Relaxed structures: In0.0625Ga0.9375Sb/AlAs0.25Sb0.75 on AlAs0.25Sb0.75(001)

Each layer is strained to the substrate's lattice, and an alloy is one quasirandom cell.

Bulk In0.0625Ga0.9375Sb, strained in its (001) plane (In0.0625Ga0.9375Sb), relaxed in r2SCAN+rVV10:
{"group": "P-4m2", "cell": {"a": 8.542, "c": 12.445}, "sites": [["Ga", "1a", 0, 0, 0], ["Ga", "1c", 0.5, 0.5, 0.5], ["Ga", "1d", 0, 0, 0.5], ["Ga", "2g", 0, 0.5, 0.0005], ["Ga", "2g", 0, 0.5, 0.5003], ["Ga", "8l", 0.2476, 0.2482, 0.748], ["In", "1b", 0.5, 0.5, 0], ["Sb", "4j", 0, 0.2484, 0.377], ["Sb", "4j", 0, 0.2501, 0.8753], ["Sb", "4k", 0.2401, 0.5, 0.1317], ["Sb", "4k", 0.2499, 0.5, 0.6249]]}

A superlattice of the two layers (24 Al, 6 As, 22 Ga, 2 In and 42 Sb atoms), relaxed in r2SCAN:
96
Lattice="8.5419 0 0 0 8.5419 0 0 0 36.7811" pbc="T T T"
In 0 0.081 0.739
Ga 0.036 4.192 0.7
Ga 4.24 4.279 0.803
Ga 4.269 8.535 0.855
Sb 2.112 4.255 2.343
Sb 6.432 4.258 2.283
Sb 2.19 0.003 2.43
Sb 6.35 0.005 2.425
Ga 2.147 2.15 3.931
Ga 6.394 2.166 3.907
Ga 2.118 6.381 3.91
Ga 6.425 6.369 3.889
Sb 4.276 6.386 5.428
Sb 8.536 2.139 5.452
Sb 4.276 2.151 5.466
Sb 8.538 6.398 5.464
Ga 8.539 0.002 7.003
Ga -0.001 4.265 7.008
Ga 4.271 4.278 6.987
Ga 4.274 8.532 6.983
Sb 2.154 4.271 8.526
Sb 6.388 4.271 8.526
Sb 2.141 8.539 8.548
Sb 6.401 8.539 8.547
Ga 6.384 2.149 10.076
Ga 2.158 2.152 10.082
Ga 2.156 6.388 10.083
Ga 6.385 6.39 10.076
Sb 8.537 2.222 11.58
Sb 8.537 6.318 11.575
Sb 4.276 2.138 11.662
Sb 4.275 6.403 11.658
Ga 4.285 4.272 13.217
Ga 8.527 4.274 13.22
In 0 8.537 13.212
Ga 4.271 8.54 13.205
Sb 2.14 4.274 14.747
Sb 6.399 4.274 14.807
Sb 2.229 8.538 14.835
Sb 6.313 8.536 14.839
Ga 2.156 2.159 16.315
Ga 2.17 6.383 16.329
Ga 6.382 2.126 16.361
Ga 6.37 6.415 16.379
Sb 0.021 2.111 17.854
Sb 4.245 2.135 17.909
Sb 0.023 6.433 17.851
Sb 4.245 6.408 17.955
Al 0.006 4.276 19.366
Al 4.15 0.025 19.521
Al 4.264 4.247 19.472
Al 0.109 8.539 19.467
Sb 6.426 0.015 20.939
As 2.104 0.022 20.968
Sb 2.096 4.261 20.976
Sb 6.444 4.252 20.966
Al 2.119 6.518 22.399
Al 2.029 2.039 22.455
Al 6.526 2.122 22.538
Al 6.415 6.415 22.482
Sb 4.258 2.12 23.93
As 0.025 2.113 23.953
Sb 0.018 6.42 24.016
Sb 4.247 6.422 23.996
Al 0.002 0.13 25.446
Al 0.016 4.133 25.427
Al 4.272 0.035 25.534
Al 4.257 4.236 25.512
Sb 2.112 0.064 27.042
Sb 6.432 0.065 27.044
Sb 2.113 4.202 27.048
Sb 6.429 4.207 27.049
Al 2.115 6.409 28.494
Al 6.428 6.423 28.519
Al 2.13 2.128 28.7
Al 6.41 2.115 28.718
As 4.253 2.101 30.043
As 0.016 2.112 30.064
Sb 0.016 6.428 30.079
Sb 4.257 6.435 30.054
Al 4.264 4.141 31.432
Al 0.008 4.156 31.463
Al 0.095 0.115 31.554
Al 4.172 0.13 31.564
As 2.123 0.083 33.015
Sb 6.415 0.068 33.03
Sb 2.15 4.231 33.001
Sb 6.394 4.208 32.992
Al 2.155 6.523 34.377
Al 2.062 2.066 34.547
Al 6.38 6.396 34.475
Al 6.499 2.155 34.653
Sb 0.025 6.34 35.933
As 0.036 2.214 35.981
Sb 4.241 6.433 36.039
Sb 4.253 2.114 36.088
